Relaxed structures: MoSi2N4 on arsenene

In the stack, the two sheets are strained by up to about 3% to share a cell.

The stack (As18Mo13N52Si26), relaxed in r2SCAN+rVV10:
109
Lattice="10.5591 0 0 -5.2795 9.1444 0 0 0 25.8414" pbc="T T F"
As 0.001 0 6.994
As 3.522 0 6.994
As 5.278 3.047 6.998
As 8.799 3.046 6.995
As 1.757 3.051 6.995
As -3.516 6.098 6.995
As 0 6.098 6.994
As 3.518 6.098 6.994
As 1.759 9.141 6.993
As -0.001 2.031 8.384
As 3.514 2.032 8.383
As 7.039 2.026 8.382
As -1.757 5.078 8.383
As 1.757 5.083 8.384
As 5.28 5.084 8.379
As -3.516 8.131 8.382
As 0 8.128 8.386
As 3.52 8.13 8.382
N 9.244 0.639 11.903
N 1.53 1.342 11.903
N 4.376 2.045 11.912
N 7.215 2.753 11.914
N -0.503 3.455 11.905
N 2.342 4.153 11.91
N 5.183 4.858 11.92
N -2.537 5.566 11.912
N 0.309 6.266 11.903
N 3.152 6.965 11.908
N 5.993 7.671 11.908
N -1.72 8.377 11.904
N 1.124 9.08 11.905
Si 4.779 0.403 12.388
Si 7.62 1.109 12.386
Si -0.096 1.812 12.382
Si 2.749 2.513 12.388
Si 5.591 3.218 12.395
Si -2.127 3.925 12.39
Si 0.717 4.625 12.386
Si 3.559 5.326 12.392
Si 6.4 6.032 12.393
Si -1.315 6.736 12.387
Si 1.528 7.437 12.386
Si 4.369 8.141 12.385
Si -3.345 8.844 12.385
N 4.778 0.403 14.125
N 7.62 1.107 14.124
N -0.096 1.811 14.122
N 2.747 2.515 14.125
N 5.59 3.217 14.129
N -2.126 3.922 14.126
N 0.716 4.626 14.123
N 3.558 5.328 14.128
N 6.402 6.032 14.128
N -1.314 6.736 14.124
N 1.528 7.438 14.123
N 4.371 8.142 14.123
N -3.345 8.845 14.123
Mo 0.31 0.17 15.361
Mo 3.153 0.873 15.362
Mo 5.996 1.576 15.363
Mo 8.839 2.28 15.361
Mo 1.122 2.983 15.361
Mo 3.965 3.687 15.364
Mo 6.808 4.391 15.364
Mo -0.908 5.094 15.362
Mo 1.934 5.797 15.363
Mo 4.777 6.501 15.363
Mo -2.939 7.205 15.363
Mo -0.096 7.907 15.362
Mo 2.747 8.611 15.362
N 4.777 0.404 16.6
N 7.62 1.107 16.599
N -0.096 1.811 16.599
N 2.746 2.515 16.599
N 5.59 3.218 16.6
N -2.127 3.921 16.6
N 0.716 4.625 16.599
N 3.559 5.329 16.6
N 6.402 6.032 16.6
N -1.314 6.735 16.6
N 1.528 7.438 16.599
N 4.372 8.142 16.599
N -3.345 8.846 16.599
Si 4.777 0.404 18.337
Si 7.62 1.107 18.337
Si -0.097 1.813 18.337
Si 2.747 2.516 18.338
Si 5.589 3.218 18.338
Si -2.128 3.921 18.338
Si 0.716 4.626 18.337
Si 3.56 5.329 18.338
Si 6.402 6.032 18.337
Si -1.315 6.736 18.338
Si 1.529 7.439 18.338
Si 4.372 8.143 18.337
Si -3.345 8.847 18.338
N 9.245 0.64 18.819
N 1.528 1.344 18.819
N 4.371 2.046 18.819
N 7.213 2.749 18.819
N -0.503 3.454 18.818
N 2.341 4.157 18.819
N 5.184 4.86 18.819
N -2.533 5.563 18.819
N 0.31 6.267 18.819
N 3.153 6.971 18.819
N 5.996 7.674 18.819
N -1.72 8.377 18.819
N 1.122 9.08 18.819
